Relaxed structures: amorphous SiO2/HfO2 with an oxide layer of 75% Ag and 25% Ac

Each slab has the added oxide between SiO2 below and HfO2 above. Learned potentials melted, quenched and relaxed it. DFT then relaxed only its middle, for up to 12 steps.

A slab (Ac2Ag6Hf24O102Si24), relaxed in r2SCAN:
158
Lattice="10.5 0 0 0 10.5 0 0 0 29" pbc="T T F"
O 4.412 6.795 5.353
O 7.144 5.593 5.454
O 6.762 8.245 5.492
O 9.366 8.758 5.501
O 7.743 0.365 5.686
O 1.712 7.989 5.683
O 9.973 4.476 5.935
O 1.966 5.513 5.888
Si 6.051 6.814 5.868
Si 2.872 6.86 6.073
Si 7.913 9.271 6.081
O 7.751 3.126 6.231
Si 8.308 4.665 6.257
Si 0.274 8.526 6.321
O 5.55 1.588 6.362
Si 7.18 1.645 6.562
Si 0.908 4.649 6.794
O 0.64 10.018 6.812
O 3.124 0.401 6.913
O 1.903 3.441 7.317
Si 4.538 0.977 7.48
O 5.881 6.712 7.479
O 10.245 7.582 7.52
O 8.402 5.485 7.655
O 3.268 7.054 7.651
O 7.734 9.245 7.73
Si 1.796 0.036 7.783
O 4.245 4.676 7.855
O 7.498 1.3 8.14
O 0.429 5.288 8.227
Si 4.544 6.226 8.237
Si 3.195 3.532 8.329
Si 9.655 6.299 8.305
O 5.365 10.351 8.33
O 4.045 2.17 8.438
O 1.057 1.199 8.677
Si 6.973 10.341 8.688
O 2.264 9.379 8.828
O 4.776 6.433 9.81
O 2.71 3.799 9.851
O 9.341 6.687 9.857
O 7.197 10.182 10.215
Si 0.548 1.138 10.271
O 9.501 0.807 10.368
Ag 9.147 8.982 10.374
O 8.986 4.138 10.479
Si 2.392 9.321 10.45
Ac 7.622 2.201 10.931
O 1.821 7.901 10.938
Si 9.568 5.489 11.044
O 1.398 10.456 11.011
O 3.865 1.705 11.07
O 3.868 9.615 11.085
O 0.791 2.437 11.212
Si 3.463 3.257 11.191
O 4.858 4.121 11.185
Si 4.767 5.754 11.277
O 0.67 5.621 11.364
Si 4.363 0.424 11.94
Si 1.817 6.619 11.913
O 3.349 6.093 11.963
O 6.045 6.218 12.138
O 5.922 0.649 12.228
O 8.72 5.996 12.376
O 2.642 3.494 12.564
Si 1.129 2.851 12.76
O 7.172 3.845 12.796
Si 7.244 5.453 12.96
O 3.674 0.417 13.41
O 1.425 6.941 13.448
O 0.102 3.817 13.469
O 1.275 1.518 13.684
Ag 6.766 0.318 14.046
O 1.582 9.495 14.103
Si 2.298 0.43 14.274
O 7.277 5.901 14.513
Ag 7.534 2.819 14.694
Si 1.42 8.008 14.704
Ac 9.809 5.43 15.019
Ag 9.173 9.511 15.193
O 10.427 7.813 15.29
Ag 4.999 1.746 15.611
Ag 5.339 5.94 15.632
O 2.564 7.584 15.741
O 7.799 0.557 15.782
O 2.748 0.747 15.782
O 8.757 3.656 16.284
O 3.99 2.529 17.522
O 3.895 5.759 17.492
O 1.331 5.719 17.6
O 9.097 6.034 17.588
O 3.8 9.35 17.634
O 1.413 2.438 17.703
O 6.602 5.911 17.715
O 6.517 9.226 17.718
O 9.018 9.243 17.716
O 1.313 9.413 17.65
Hf 7.7 0.428 17.782
Hf 2.633 0.578 17.811
O 6.799 2.367 17.751
Hf 2.636 7.625 17.771
Hf 7.856 4.237 17.893
Hf 2.695 4.115 18.043
Hf 7.886 7.612 18.185
O 9.364 0.891 18.865
Hf 0.015 5.883 19.131
Hf 10.497 9.377 19.129
Hf 0.142 2.372 19.229
Hf 5.292 2.376 19.175
O 9.397 4.002 19.156
Hf 5.19 5.848 19.209
Hf 5.127 9.355 19.189
O 4.074 0.683 19.306
O 4.058 7.547 19.333
O 4.061 4.115 19.512
O 1.339 7.598 19.507
O 1.336 0.597 19.628
O 6.584 0.561 19.608
O 9.335 7.596 19.572
O 6.587 4.13 19.656
O 1.394 4.158 19.671
O 6.569 7.581 19.715
O 0.199 2.359 21.299
O 5.445 2.36 21.323
O 0.198 5.858 21.299
O 5.444 5.86 21.322
O 0.197 9.358 21.299
O 5.444 9.359 21.323
O 2.727 2.352 21.508
O 7.972 2.362 21.507
O 2.726 5.854 21.506
O 7.971 5.859 21.507
O 2.727 9.355 21.509
O 7.969 9.36 21.509
Hf 1.613 0.604 21.787
Hf 6.857 0.61 21.804
Hf 1.612 4.104 21.784
Hf 6.857 4.109 21.805
Hf 1.612 7.605 21.784
Hf 6.857 7.608 21.805
Hf 4.192 2.353 22.906
Hf 9.449 2.359 22.887
Hf 4.191 5.854 22.904
Hf 9.449 5.857 22.887
Hf 4.192 9.353 22.906
Hf 9.448 9.358 22.887
O 0.24 0.608 23.255
O 3.044 0.603 23.327
O 5.487 0.607 23.279
O 8.301 0.611 23.322
O 0.243 4.105 23.255
O 3.044 4.104 23.322
O 5.488 4.107 23.28
O 8.303 4.11 23.323
O 0.241 7.609 23.254
O 3.044 7.603 23.322
O 5.488 7.605 23.279
O 8.302 7.608 23.321

A slab (Ac2Ag6Hf24O102Si24), relaxed in r2SCAN:
158
Lattice="10.5 0 0 0 10.5 0 0 0 29" pbc="T T F"
O 4.008 6.889 5.427
O 0.987 2.714 5.565
O 1.86 5.415 5.553
O 1.375 8.033 5.611
O 0.278 0.039 5.757
O 5.607 4.732 5.797
O 6.736 7.254 5.811
Si 2.464 6.873 6.023
O 9.162 8.438 5.965
O 5.872 1.86 6.148
Si 5.41 6.345 6.121
Si 0.933 4.253 6.186
O 9.908 4.815 6.292
Si 0.179 8.973 6.264
Si 1.073 1.298 6.416
O 6.916 9.828 6.41
O 2.594 0.757 6.638
Si 6.163 3.413 6.614
O 7.766 3.491 6.633
Si 7.649 8.38 6.602
Si 6.219 0.589 7.145
Si 8.824 4.387 7.432
O 2.664 7.051 7.643
O 1.383 4.031 7.716
O 5.21 6.527 7.719
O 4.829 0.07 7.841
O 0.527 1.597 7.946
O 0.377 8.959 7.862
Si 3.307 0.58 8.092
O 5.564 3.476 8.115
O 8.032 5.595 8.112
O 7.77 8.082 8.213
O 7.292 1.156 8.257
Si 3.836 6.4 8.57
O 3.392 2.081 8.715
Si 0.557 3.048 8.695
O 9.531 3.603 8.673
O 3.46 4.846 8.693
Si 4.21 3.451 8.979
O 2.446 10.055 9.055
Si 8.025 6.815 9.167
Si 1.091 9.187 9.262
Si 7.357 1.036 9.851
O 4.233 7.054 10.025
O 9.363 7.071 10.039
O 1.381 7.753 9.988
O 6.81 6.489 10.149
O 10.419 9.883 10.175
O 7.222 9.954 10.22
O 0.751 2.616 10.255
O 5.984 1.651 10.435
O 8.68 1.689 10.561
O 4.354 3.654 10.586
Si 5.53 6.879 11.023
Si 0.212 7.143 10.95
Si 10.079 2.11 11.301
O 0.531 5.689 11.549
Si 10.008 9.748 11.749
O 6.001 8.233 11.844
Si 6.968 9.543 11.764
Si 5.333 1.483 11.931
O 3.808 1.223 12.15
Si 4.596 4.154 12.099
O 5.216 5.678 12.077
O 0.004 0.765 12.228
O 0.159 8.296 12.17
O 8.499 9.479 12.318
O 9.986 3.308 12.364
O 8.578 5.566 12.546
O 6.264 0.268 12.587
O 5.732 2.995 12.579
Si 10.037 4.941 12.674
O 3.408 4.072 13.159
Ag 7.51 6.436 14.038
Ac 2.393 1.753 14.094
O 0.268 5.151 14.097
Ag 6.632 3.235 14.439
O 3.427 7.877 14.415
Ag 5.569 9.262 14.583
Ag 9.879 7.545 14.712
Ac 2.604 5.678 14.964
O 3.903 0.228 15.143
Ag 9.127 4.42 15.44
O 1.209 0.016 15.501
O 6.545 7.492 15.473
Hf 2.839 9.133 15.746
O 1.812 3.395 15.844
O 1.246 7.625 15.924
O 7.374 3.455 16.289
Ag 5.927 0.332 16.934
O 4.264 8.499 17.162
O 10.018 2.106 17.335
O 4.712 5.466 17.271
Hf 5.939 7.244 17.301
Hf 0.573 0.287 17.357
O 4.878 2.355 17.415
O 2.046 5.586 17.442
O 9.895 9.018 17.437
O 10.1 5.44 17.487
Hf 1.046 3.644 17.64
Hf 6.099 3.944 17.716
Hf 0.754 7.255 17.828
O 1.961 9.356 17.881
O 1.987 1.601 18.011
O 7.206 5.794 17.969
O 7.009 8.473 18.356
O 7.695 0.496 18.484
Hf 8.842 1.998 18.996
Hf 3.672 2.103 18.96
Hf 8.815 5.335 19.017
Hf 3.438 5.542 18.971
Hf 3.543 8.863 19.047
Hf 8.649 9.227 18.982
O 7.59 3.565 19.062
O 2.401 3.78 19.137
O 2.196 7.247 19.289
O 4.396 0.21 19.433
O 4.78 7.214 19.436
O 9.753 7.249 19.409
O 10.114 0.312 19.46
O 10.13 3.738 19.474
O 4.864 3.88 19.506
O 3.602 2.008 21.138
O 8.853 2.011 21.126
O 3.602 5.507 21.138
O 8.856 5.513 21.123
O 3.598 9.015 21.138
O 8.852 9.022 21.124
O 0.884 2.012 21.329
O 6.13 2.009 21.332
O 0.885 5.51 21.326
O 6.13 5.513 21.324
O 0.881 9.014 21.331
O 6.128 9.012 21.325
Hf 5.014 0.261 21.621
Hf 10.268 0.264 21.611
Hf 5.017 3.76 21.618
Hf 10.27 3.76 21.609
Hf 5.016 7.261 21.619
Hf 10.271 7.261 21.607
Hf 2.354 2.009 22.724
Hf 7.608 2.01 22.714
Hf 2.353 5.507 22.722
Hf 7.606 5.513 22.708
Hf 2.352 9.011 22.724
Hf 7.605 9.013 22.71
O 1.206 0.262 23.145
O 3.65 0.26 23.099
O 6.46 0.259 23.143
O 8.901 0.264 23.087
O 1.206 3.761 23.145
O 3.65 3.757 23.094
O 6.461 3.765 23.139
O 8.901 3.763 23.079
O 1.208 7.259 23.14
O 3.651 7.26 23.094
O 6.462 7.263 23.138
O 8.903 7.264 23.076

A slab (Ac2Ag6Hf24O102Si24), relaxed in r2SCAN:
158
Lattice="10.5 0 0 0 10.5 0 0 0 29" pbc="T T F"
O 7.545 0.778 5.317
O 10.329 0.141 5.433
O 1.851 8.677 5.545
O 4.796 1.503 5.661
O 2.276 0.732 5.811
O 6.737 3.185 5.829
O 2.401 5.958 5.763
Si 8.825 0.057 6.045
O 4.416 7.71 6.046
O 8.548 8.969 6.04
Si 6.364 1.635 6.074
Si 1.202 10.078 6.138
O 6.147 5.694 6.24
Si 2.773 7.508 6.198
O 2.776 3.269 6.321
Si 3.366 1.736 6.428
Si 2.027 4.667 6.73
O 0.393 4.509 6.777
Si 6.69 4.343 6.941
O 9.346 6.672 6.981
Si 5.548 6.995 7.002
Si 8.456 7.984 7.306
O 8.212 4.478 7.484
O 6.854 7.806 7.514
O 8.913 0.657 7.577
Si 9.656 5.201 7.592
O 6.475 1.238 7.656
O 0.888 9.844 7.729
O 2.497 7.604 7.798
O 3.584 1.217 7.943
O 5.593 3.934 8.083
O 2.55 5.073 8.219
O 4.798 6.534 8.362
Si 7.773 1.135 8.639
O 9.142 8.653 8.61
Si 3.217 6.475 8.708
Si 0.05 9.358 9.031
O 10.115 5.268 9.14
Si 3.738 0.53 9.462
Ag 4.493 3.268 9.636
O 0.801 8.058 9.632
O 2.856 9.67 9.62
O 7.642 10.325 9.564
O 7.898 2.337 9.718
O 5.154 10.339 10.048
O 3.04 6.999 10.265
Si 2.196 8.397 10.349
O 0.104 10.45 10.252
O 3.291 1.681 10.493
Si 9.398 5.697 10.549
O 7.84 5.203 10.739
Si 6.591 10.124 10.741
O 9.24 7.219 11.103
Si 7.555 2.258 11.313
O 7.028 8.766 11.547
O 10.293 4.863 11.63
O 6.88 0.864 11.773
O 1.679 8.872 11.835
Si 0.441 9.99 11.791
O 6.495 3.376 11.855
O 8.961 2.534 12.075
Si 6.995 4.901 12.102
Si 8.483 8.239 12.121
Ag 4.126 1.747 12.396
O 9.52 9.458 12.356
Si 9.628 3.863 12.697
O 5.902 5.846 12.718
O 0.999 0.66 12.762
O 8.269 4.753 13.296
O 8.262 7.559 13.588
O 0.099 3.542 13.876
Si 1.482 0.345 14.286
Ac 4.535 6.956 14.319
O 4.791 1.56 14.394
O 2.976 10.179 14.414
O 5.412 9.276 14.647
O 0.476 9.729 14.882
Si 4.489 0.064 14.982
Hf 8.408 6.16 14.993
O 1.432 1.708 15.163
O 3.377 5.109 15.55
O 2.317 7.4 15.643
Ag 7.335 9.365 15.731
Hf 10.267 2.962 15.771
O 6.642 6.129 15.829
O 9.487 4.792 16.002
Ac 3.453 2.73 16.165
O 8.926 1.677 16.295
O 9.61 7.296 16.31
Hf 0.785 8.436 16.307
O 4.404 0.422 16.578
Hf 2.844 6.128 17.207
Ag 6.561 1.054 17.312
O 0.617 2.552 17.559
O 4.58 7.102 17.595
O 8.288 9.944 17.676
O 0.713 9.996 17.664
O 4.52 4.499 17.769
O 7.909 4.649 17.945
O 1.049 5.133 17.878
Hf 6.165 5.845 17.874
Hf 9.745 0.849 17.99
Hf 9.565 5.958 18.13
O 1.768 7.688 18.084
O 7.488 7.187 18.474
O 2.875 2.489 18.848
Ag 4.428 0.141 18.864
O 6.153 2.415 19.112
Hf 1.141 3.637 19.296
O 9.865 7.577 19.256
O 9.355 2.195 19.39
Hf 1.015 8.949 19.447
Hf 8.035 8.884 19.398
Hf 7.833 3.429 19.518
Hf 4.442 3.506 19.509
Ag 4.482 7.983 19.568
O 9.765 4.767 19.826
O 2.745 4.797 19.939
O 6.145 4.93 19.889
O 6.398 9.887 19.91
O 9.764 10.104 19.869
O 2.6 9.99 19.969
O 0.98 3.596 21.569
O 4.481 3.596 21.567
O 7.984 3.598 21.565
O 0.973 8.848 21.562
O 4.482 8.846 21.562
O 7.993 8.848 21.562
O 0.981 0.875 21.756
O 4.482 0.871 21.758
O 7.984 0.874 21.753
O 0.979 6.122 21.758
O 4.48 6.121 21.759
O 7.981 6.124 21.754
Hf 6.231 5.008 22.049
Hf 9.729 5.005 22.049
Hf 2.729 10.26 22.045
Hf 6.234 10.259 22.043
Hf 9.732 10.255 22.047
Hf 2.728 5.007 22.052
Hf 4.482 2.343 23.148
Hf 7.984 2.341 23.147
Hf 0.978 7.594 23.146
Hf 4.481 7.593 23.145
Hf 7.983 7.593 23.145
Hf 0.981 2.341 23.151
O 2.731 3.636 23.524
O 6.233 3.635 23.519
O 9.727 3.633 23.523
O 2.727 8.887 23.513
O 6.234 8.886 23.513
O 9.732 8.885 23.524
O 2.731 1.195 23.572
O 6.233 1.194 23.571
O 9.731 1.19 23.574
O 2.729 6.447 23.574
O 6.231 6.446 23.572
O 9.728 6.442 23.574

A slab (Ac2Ag6Hf24O102Si24), relaxed in r2SCAN:
158
Lattice="10.5 0 0 0 10.5 0 0 0 29" pbc="T T F"
O 3.939 5.173 5.512
O 6.318 6.711 5.489
O 1.421 1.264 5.743
O 8.316 8.392 5.668
O 9.181 1.003 5.809
O 1.202 4.577 5.808
O 3.978 0.631 5.944
O 0.269 9.429 5.944
O 8.992 4.563 6.006
O 10.44 6.802 6.015
O 5.67 9.144 5.976
O 6.534 1.057 6.168
Si 5.37 5.598 6.181
Si 0.126 0.5 6.327
O 6.305 4.277 6.337
Si 6.825 8.054 6.25
Si 2.709 4.539 6.4
Si 9.786 8.22 6.374
Si 10.389 5.257 6.488
Si 5.329 0.082 6.618
Si 2.78 1.459 6.612
O 3.137 3.019 6.697
Si 7.97 1.132 6.891
Si 7.769 4.099 6.996
O 8.038 2.604 7.526
O 4.993 6.322 7.582
O 2.613 5.385 7.784
O 0.086 0.824 7.939
O 7.034 8.044 7.879
O 9.595 8.329 7.99
O 8.042 10.459 8.003
O 2.591 0.856 8.113
O 10.423 5.112 8.123
O 5.168 0.045 8.241
O 7.86 4.992 8.345
Si 3.793 6.082 8.625
Si 8.206 8.943 8.568
Si 1.27 0.757 9.04
Si 9.235 4.966 9.215
O 3.322 7.424 9.369
O 4.34 4.872 9.545
Si 4.709 0.567 9.737
O 4.259 2.145 9.941
O 1.106 1.99 10.015
O 9.303 6.376 9.992
O 0.829 10.005 10.036
O 3.461 10.062 10.089
O 8.146 8.733 10.161
O 9.871 3.901 10.284
Si 3.878 3.666 10.514
Si 3.408 8.503 10.57
O 5.849 0.136 10.847
O 2.289 3.966 10.841
Si 0.787 3.258 10.941
Si 8.909 7.548 10.98
O 4.761 8.293 11.405
Si 0.839 9.376 11.55
O 2.14 8.382 11.56
O 4.82 3.936 11.778
O 10.112 8.288 11.771
O 8.048 6.765 12.097
Si 5.492 9.603 12.096
O 0.409 3.009 12.478
Ag 8.857 4.168 12.848
O 6.687 8.803 12.873
O 0.734 10.245 12.901
O 4.582 10.389 13.147
Si 5.433 4.494 13.16
O 5.81 6.117 13.183
Si 6.987 7.235 13.226
O 6.742 3.622 13.504
Ag 4.221 1.876 14.025
O 4.203 4.217 14.203
Ag 3.393 9.074 14.34
Ag 7.346 1.756 14.434
Ac 0.429 1.754 14.609
O 0.231 5.99 14.624
Ag 2.884 5.961 14.572
O 7.802 7.31 14.643
Ac 10.374 8.359 14.768
O 8.901 0.376 15.247
O 9.322 3.726 15.301
O 2.456 0.729 15.513
O 2.157 7.869 15.621
Si 0.028 4.804 15.663
Ag 5.637 3.733 15.869
O 4.993 7.223 16.031
O 1.436 3.999 16.064
Hf 6.813 7.326 16.434
O 6.917 5.312 16.946
O 7.104 9.256 17.027
O 7.13 2.102 17.061
O 9.806 5.362 17.079
O 9.847 9.182 17.058
Hf 8.453 0.277 17.225
O 4.374 2.211 17.207
Hf 3.223 0.41 17.294
O 9.66 2.111 17.286
Hf 3.276 7.608 17.297
O 4.497 9.333 17.258
Hf 8.238 3.771 17.442
O 3.829 5.497 17.486
Hf 2.913 3.698 17.625
O 1.984 1.787 18.101
O 2.094 9.436 18.069
O 1.455 7.042 18.241
O 6.628 7.284 18.557
Hf 0.319 8.908 18.75
Hf 5.75 2.064 18.795
Hf 5.505 5.561 18.77
Hf 5.801 9.224 18.797
Hf 0.274 2.245 18.886
O 1.455 4.078 18.923
Hf 0.2 5.693 18.861
O 6.988 0.4 18.952
O 6.79 3.857 18.956
O 9.856 0.309 19.168
O 9.418 3.876 19.232
O 4.387 0.439 19.252
O 4.253 3.763 19.293
O 9.591 7.343 19.334
O 4.246 7.409 19.252
O 0.224 2.102 20.93
O 5.475 2.103 20.932
O 0.225 5.612 20.927
O 5.475 5.608 20.931
O 0.227 9.11 20.928
O 5.476 9.109 20.931
O 2.948 2.113 21.125
O 8.197 2.114 21.125
O 2.948 5.612 21.126
O 8.196 5.612 21.123
O 2.948 9.111 21.124
O 8.199 9.111 21.125
Hf 4.063 0.362 21.414
Hf 9.313 0.362 21.412
Hf 4.062 3.862 21.418
Hf 9.311 3.864 21.414
Hf 4.063 7.363 21.415
Hf 9.313 7.362 21.412
Hf 1.477 2.109 22.514
Hf 6.728 2.11 22.516
Hf 1.476 5.611 22.513
Hf 6.728 5.611 22.516
Hf 1.477 9.11 22.514
Hf 6.729 9.11 22.515
O 0.184 0.362 22.886
O 2.625 0.361 22.938
O 5.435 0.362 22.887
O 7.876 0.361 22.938
O 0.185 3.863 22.883
O 2.625 3.861 22.941
O 5.434 3.861 22.889
O 7.876 3.863 22.941
O 0.184 7.363 22.886
O 2.625 7.361 22.939
O 5.434 7.365 22.887
O 7.876 7.36 22.94

A slab (Ac2Ag6Hf24O102Si24), relaxed in r2SCAN:
158
Lattice="10.5 0 0 0 10.5 0 0 0 29" pbc="T T F"
O 1.486 5.811 5.18
O 2.027 2.975 5.436
O 1.448 0.438 5.474
O 0.643 8.482 5.537
O 9.312 0.175 5.855
O 3.98 1.221 5.851
O 10.128 4.132 5.933
Si 1.259 4.335 5.894
O 6.756 0.891 6.017
Si 1.515 7.2 6.089
O 5.111 9.277 6.098
Si 0.287 9.986 6.096
Si 2.407 1.551 6.17
O 3.102 7.544 6.303
Si 5.26 0.381 6.422
Si 8.188 0.898 6.829
Si 4.492 8.036 6.981
O 7.865 5.227 7.11
O 8.543 2.497 7.156
Si 9.067 4.085 7.188
O 5.612 6.841 7.177
O 1.867 4.511 7.397
O 0.76 6.857 7.495
O 0.387 9.993 7.719
O 2.063 1.444 7.8
O 5.217 0.581 8.023
Si 6.961 6.324 7.975
O 8.077 10.421 8.174
Si 0.943 5.465 8.317
O 10.018 4.666 8.439
O 7.754 7.709 8.408
O 4.125 8.691 8.438
Si 0.948 0.635 8.72
O 6.464 5.343 9.147
Si 7.707 9.156 9.127
Si 4.861 9.972 9.131
O 10.227 1.416 9.479
O 1.637 5.809 9.722
O 6.227 9.335 9.719
O 1.793 10.247 9.794
O 4.855 3.2 9.992
Si 5.463 4.706 10.246
O 4.401 0.467 10.349
O 8.71 8.992 10.337
O 4.29 5.825 10.355
Ag 9.642 5.11 10.797
Si 2.762 6.282 10.836
O 2.872 7.977 10.948
Si 4.714 1.923 11.044
Si 9.889 1.654 11.103
Si 1.901 9.306 11.13
O 8.635 2.708 11.349
O 0.48 8.622 11.428
O 6.513 4.498 11.488
O 0.843 2.159 11.583
Si 9.502 9.179 11.713
O 9.514 0.299 11.923
O 6.124 1.966 11.914
O 3.457 2.182 12.016
Si 7.226 3.172 12.157
O 2.572 5.627 12.238
O 2.221 10.381 12.309
Si 2.045 1.519 12.535
O 10.033 5.745 12.754
O 8.914 8.293 12.912
Si 9.266 6.825 13.63
Ac 4.301 6.985 13.622
O 7.554 3.621 13.667
Ag 1.293 4.302 13.663
O 7.72 6.292 13.945
O 1.668 1.948 14.003
O 5.12 9.03 14.093
O 2.188 7.362 14.388
Si 7.114 4.894 14.684
O 5.502 5.029 14.656
O 10.083 7.154 14.996
Ag 7.018 8.17 15.129
Ag 4.152 3.575 15.541
Ag 1.386 0.332 15.557
Ac 5.081 0.392 15.597
Si 1.144 7.226 15.574
Ag 10.109 4.438 16.095
O 7.794 4.926 16.123
O 6.946 1.68 16.22
O 3.151 1.853 16.35
O 1.409 5.86 16.46
O 1.307 8.522 16.541
O 6.54 9.451 16.805
O 3.808 10.355 17.941
O 1.179 0.228 18.022
Hf 7.636 1.936 17.976
O 1.181 3.506 17.982
O 8.986 3.521 17.989
O 6.303 6.946 17.994
O 8.886 7.086 17.992
O 8.697 0.055 18.124
O 6.421 3.648 18.113
O 3.713 3.745 18.075
O 3.349 7.101 18.078
Hf 2.392 1.897 18.218
Hf 2.353 5.246 18.239
Hf 2.326 8.953 18.246
Hf 7.52 5.316 18.263
Hf 7.565 8.69 18.25
O 6.093 1.522 19.294
Hf 10.151 0.153 19.531
O 0.804 5.517 19.48
Hf 4.888 7.032 19.525
O 0.774 8.682 19.488
Hf 4.87 0.008 19.649
Hf 10.232 3.518 19.562
Hf 5.032 3.573 19.561
Hf 10.026 7.089 19.639
O 6.062 8.883 19.622
O 0.838 1.841 19.833
O 6.056 5.347 19.851
O 3.596 1.811 19.956
O 8.833 1.87 20.013
O 3.534 5.346 20.022
O 8.77 5.312 19.99
O 3.502 8.825 20.05
O 8.783 8.801 20.058
O 4.683 0.073 21.69
O 9.93 0.082 21.678
O 4.687 3.575 21.688
O 9.932 3.58 21.682
O 4.687 7.067 21.693
O 9.934 7.077 21.683
O 2.156 0.068 21.874
O 7.402 0.083 21.882
O 2.157 3.567 21.876
O 7.405 3.585 21.887
O 2.161 7.066 21.881
O 7.405 7.079 21.885
Hf 3.273 1.819 22.168
Hf 8.518 1.832 22.167
Hf 3.275 5.316 22.171
Hf 8.52 5.331 22.171
Hf 3.273 8.819 22.173
Hf 8.518 8.832 22.165
Hf 0.683 0.07 23.262
Hf 5.934 0.078 23.276
Hf 0.684 3.568 23.266
Hf 5.934 3.578 23.278
Hf 0.685 7.068 23.267
Hf 5.936 7.075 23.28
O 4.64 1.827 23.645
O 9.89 1.828 23.638
O 9.888 5.326 23.644
O 9.887 8.831 23.636
O 1.832 1.816 23.689
O 7.083 1.829 23.698
O 1.829 5.315 23.69
O 4.637 5.319 23.653
O 7.082 5.331 23.704
O 1.828 8.818 23.69
O 4.637 8.825 23.651
O 7.08 8.829 23.695

A slab (Ac2Ag6Hf24O102Si24), relaxed in r2SCAN:
158
Lattice="10.5 0 0 0 10.5 0 0 0 29" pbc="T T F"
O 3.78 10.468 5.209
O 1.109 0.936 5.288
O 9.047 0.356 5.498
O 6.567 9.819 5.468
O 8.426 7.992 5.626
Si 2.573 0.771 5.969
Si 8.095 9.594 6
Si 10.237 1.318 6.123
O 10.096 2.97 6.133
O 6.473 6.124 6.125
Si 5.128 10.182 6.133
O 3.135 2.263 6.307
O 8.878 5.301 6.372
Si 7.968 6.648 6.482
O 5.051 3.951 6.652
O 5.435 1.147 6.815
O 4.681 8.892 7.018
Si 4.541 2.48 7.103
Si 9.962 4.317 7.095
Si 5.628 5.337 7.276
O 0.673 5.413 7.375
O 2.347 10.496 7.404
O 8.275 9.634 7.613
O 10.433 0.871 7.677
O 2.32 7.533 7.793
O 4.578 6.407 7.883
Si 3.906 7.888 8.032
O 7.896 7.128 8.051
Si 0.96 6.769 8.268
O 10.276 7.886 8.256
Si 1.273 0.52 8.508
O 9.624 3.639 8.542
O 6.603 4.826 8.474
Si 8.754 8.41 8.565
O 4.354 2.448 8.71
O 1.807 1.978 8.963
O 4.097 8.47 9.531
Si 3.032 2.807 9.617
O 2.766 4.404 9.671
O 1.101 10 9.733
O 1.107 6.414 9.815
O 8.518 8.898 10.049
Si 9.314 3.245 10.057
Si 6.885 4.947 10.09
O 8.436 1.878 10.171
O 8.414 4.528 10.504
O 6.666 6.473 10.585
Si 2.166 5.553 10.656
O 0.135 2.89 10.944
O 5.926 3.996 11.003
O 3.388 6.483 11.145
Si 3.841 8.036 11.072
O 2.849 2.387 11.196
Si 1.226 9.716 11.336
O 6.114 1.434 11.477
Si 7.746 1.396 11.565
Si 8.846 9.062 11.613
O 2.628 8.967 11.663
Si 1.333 2.215 11.829
O 10.444 8.841 11.834
O 1.229 5.09 11.866
O 5.217 8.16 11.932
Si 6.534 7.168 12.047
O 8.448 0.055 12.09
O 1.107 0.643 12.078
Si 6.107 2.943 12.244
O 7.896 8.02 12.38
O 7.764 2.682 12.625
O 6.431 6.082 13.224
O 1.301 2.959 13.285
Si 1.152 4.642 13.411
O 5.221 3.168 13.496
Ag 8.318 5.269 13.806
O 2.447 5.196 14.144
O 10.319 4.915 14.285
Ag 5.333 6.913 14.784
Ag 9.757 2.747 14.978
Ag 4.497 9.924 15.042
Ac 3.504 2.981 15.128
O 2.451 0.673 15.187
Ag 7.002 2.751 15.865
O 5.148 1.386 15.964
Ac 2.006 6.803 16.013
O 4.145 7.967 16.077
O 10.409 1.212 16.503
O 3.376 4.895 16.666
Hf 1.657 0.29 16.844
O 0.784 8.94 16.982
O 8.286 3.522 17.681
Hf 4.966 1.136 17.908
O 0.534 6.346 17.899
O 5.774 6.531 17.926
O 3.441 10.006 17.887
O 7.14 1.441 17.983
O 2.715 1.942 17.961
O 0.294 3.38 17.955
O 8.529 6.72 17.959
O 6.031 9.806 18.038
O 5.291 3.254 18.052
Hf 4.699 8.318 18.064
Hf 9.355 1.705 18.195
Hf 4.397 5.032 18.338
O 9.069 10.184 18.327
Hf 9.489 4.962 18.392
Hf 9.783 8.319 18.354
O 3.139 7.038 18.468
Hf 1.601 2.987 19.361
Hf 6.89 3.101 19.492
O 2.833 4.65 19.541
Hf 1.648 6.394 19.618
Hf 7.038 6.682 19.571
Hf 7.334 10.326 19.556
O 0.383 1.462 19.76
O 8.114 4.877 19.822
O 8.14 8.4 19.772
Ag 2.436 10.102 19.752
O 0.472 8.125 19.926
O 5.563 1.327 19.97
O 8.283 1.626 20.037
O 0.316 4.843 20.018
O 5.631 4.886 20.035
O 5.461 8.135 19.994
O 1.522 3.087 21.646
O 1.525 6.583 21.645
O 1.524 10.084 21.646
O 6.775 3.087 21.652
O 6.774 6.589 21.653
O 6.778 10.084 21.651
O 4.25 3.09 21.848
O 9.495 3.088 21.84
O 4.248 6.591 21.847
O 9.498 6.591 21.839
O 4.247 10.091 21.848
O 9.499 10.088 21.84
Hf 0.113 1.34 22.128
Hf 5.363 1.34 22.14
Hf 0.112 4.839 22.126
Hf 5.364 4.841 22.137
Hf 0.114 8.339 22.127
Hf 5.362 8.342 22.139
Hf 2.776 3.088 23.233
Hf 8.029 3.087 23.234
Hf 2.776 6.587 23.233
Hf 8.031 6.589 23.234
Hf 2.774 10.088 23.234
Hf 8.031 10.085 23.234
O 1.483 1.338 23.601
O 6.737 1.338 23.609
O 1.482 4.839 23.601
O 6.736 4.841 23.609
O 1.482 8.339 23.601
O 6.736 8.344 23.608
O 3.923 1.34 23.663
O 9.179 1.338 23.656
O 3.924 4.839 23.661
O 9.177 4.839 23.653
O 3.922 8.339 23.662
O 9.179 8.337 23.657
